Relaxed structures: AgHg2GaTe4

In AgHg2GaTe4, one Te atom in 16 was replaced by P or Sb. All runs used one cell of 32 atoms, in which the atoms and the lattice relaxed.

P substituting for Te in AgHg2GaTe4 (I-42m), 1 in 16, relaxed in r2SCAN:
32
Lattice="-6.4047 -6.4047 0 -6.3611 6.3611 -0.0202 -6.4026 -0.0021 -12.6671" pbc="T T T"
Ga -15.943 3.133 -12.652
Ag -12.745 6.34 -12.665
Ag -12.8 -0.01 -12.609
Ga -9.581 3.177 -12.649
Te -11.124 -4.776 -11.146
Te -8.033 -1.685 -11.146
Te -14.534 -1.621 -11.144
Te -11.188 1.724 -11.144
Hg -12.846 -3.204 -9.534
Hg -9.606 0.036 -9.534
Hg -16.279 -0.223 -9.262
Hg -12.587 3.469 -9.262
Te -14.266 1.457 -7.988
Te -11.223 -1.587 -7.841
Te -7.922 1.517 -7.801
P -11.219 4.814 -7.722
Ga -6.271 -0.134 -6.482
Ag -9.72 3.315 -6.479
Ag -9.518 -3.292 -6.411
Ga -12.792 -0.017 -6.396
Te -7.892 -1.581 -4.924
Te -11.215 1.517 -4.916
Te -4.824 1.487 -4.924
Te -7.922 4.811 -4.916
Hg -6.391 -3.206 -3.168
Hg -9.556 -0.045 -3.238
Hg -3.199 -0.014 -3.168
Hg -6.359 3.152 -3.238
Te -8.041 -4.768 -1.478
Te -11.106 -1.704 -1.539
Te -8.02 1.615 -1.526
Te -4.737 -1.668 -1.445

P substituting for Te in AgHg2GaTe4 (I-42m), 1 in 16, relaxed in PBEsol:
32
Lattice="-6.3268 -6.3268 0 -6.2855 6.2855 -0.0205 -6.3261 -0.0007 -12.6046" pbc="T T T"
Ag -12.65 -0.003 -12.553
Ga -15.757 3.103 -12.588
Ga -9.467 3.14 -12.586
Ag -12.594 6.268 -12.604
Te -11.005 -4.738 -11.087
Te -14.338 -1.582 -11.088
Te -7.916 -1.649 -11.087
Te -11.071 1.685 -11.088
Hg -12.688 -3.169 -9.482
Hg -9.485 0.035 -9.482
Hg -16.059 -0.218 -9.231
Hg -12.436 3.406 -9.231
Te -14.119 1.465 -7.944
Te -11.076 -1.578 -7.804
Te -7.847 1.52 -7.757
P -11.062 4.735 -7.698
Ga -6.189 -0.138 -6.46
Ag -9.414 -3.239 -6.371
Ga -12.642 -0.012 -6.36
Ag -9.595 3.268 -6.441
Te -7.813 -1.572 -4.901
Te -11.064 1.521 -4.89
Te -4.755 1.486 -4.901
Te -7.848 4.737 -4.89
Hg -6.317 -3.163 -3.153
Hg -9.443 -0.042 -3.221
Hg -3.164 -0.01 -3.153
Hg -6.285 3.116 -3.221
Te -7.928 -4.726 -1.472
Te -10.989 -1.664 -1.53
Te -7.911 1.584 -1.518
Te -4.7 -1.627 -1.44

Sb substituting for Te in AgHg2GaTe4 (I-42m), 1 in 16, relaxed in r2SCAN:
32
Lattice="-6.4251 -6.4251 0 -6.4226 6.4226 0.0127 -6.4114 -0.0137 -12.7579" pbc="T T T"
Ag -6.434 0.009 -12.72
Ga -9.605 3.18 -12.74
Te -11.163 -4.756 -11.257
Te -8.095 -1.687 -11.257
Te -14.528 -1.641 -11.27
Te -11.209 1.678 -11.27
Hg -12.852 -3.176 -9.594
Hg -9.675 0.002 -9.594
Hg -16.23 -0.127 -9.481
Hg -12.724 3.379 -9.481
Te -14.369 1.518 -7.96
Te -11.283 -1.568 -7.855
Te -7.929 1.504 -7.91
Sb -11.192 4.767 -7.714
Ag -9.563 -3.287 -6.415
Ga -6.374 -0.052 -6.392
Ga -12.859 0.009 -6.42
Ag -9.536 3.111 -6.324
Te -8.004 -1.529 -4.892
Te -11.318 1.53 -4.874
Te -4.896 1.579 -4.892
Te -7.955 4.893 -4.874
Hg -6.454 -3.19 -3.215
Hg -9.661 -0.022 -3.16
Hg -3.235 0.029 -3.215
Hg -6.403 3.236 -3.16
Te -8.089 -4.761 -1.505
Te -4.753 -1.672 -1.52
Te -8.094 1.669 -1.503
Te -11.19 -1.66 -1.437
Ag -6.418 -0.008 -0.023
Ga -9.633 3.208 0.001

Sb substituting for Te in AgHg2GaTe4 (I-42m), 1 in 16, relaxed in PBEsol:
32
Lattice="-6.3392 -6.3392 0 -6.3502 6.3502 0.0102 -6.3349 -0.0043 -12.7146" pbc="T T T"
Ag -6.358 0.019 -12.681
Ga -9.496 3.157 -12.698
Te -11.038 -4.704 -11.215
Te -14.322 -1.591 -11.229
Te -7.974 -1.64 -11.215
Te -11.087 1.644 -11.229
Hg -12.69 -3.137 -9.554
Hg -9.542 0.011 -9.554
Hg -15.996 -0.099 -9.471
Hg -12.579 3.317 -9.471
Te -14.224 1.546 -7.923
Te -7.858 1.518 -7.871
Te -11.131 -1.547 -7.833
Sb -11.046 4.707 -7.715
Ag -9.461 -3.217 -6.385
Ga -12.704 0.026 -6.398
Ga -6.291 -0.048 -6.384
Ag -9.432 3.093 -6.295
Te -7.92 -1.515 -4.877
Te -11.164 1.541 -4.854
Te -4.824 1.58 -4.877
Te -7.88 4.825 -4.854
Hg -6.374 -3.145 -3.206
Hg -9.541 -0.011 -3.152
Hg -3.194 0.035 -3.206
Hg -6.328 3.202 -3.152
Te -7.968 -4.71 -1.498
Te -4.713 -1.626 -1.518
Te -7.981 1.642 -1.496
Te -11.069 -1.609 -1.432
Ga -3.173 -3.166 -0.012
Ag -6.341 0.002 -0.029
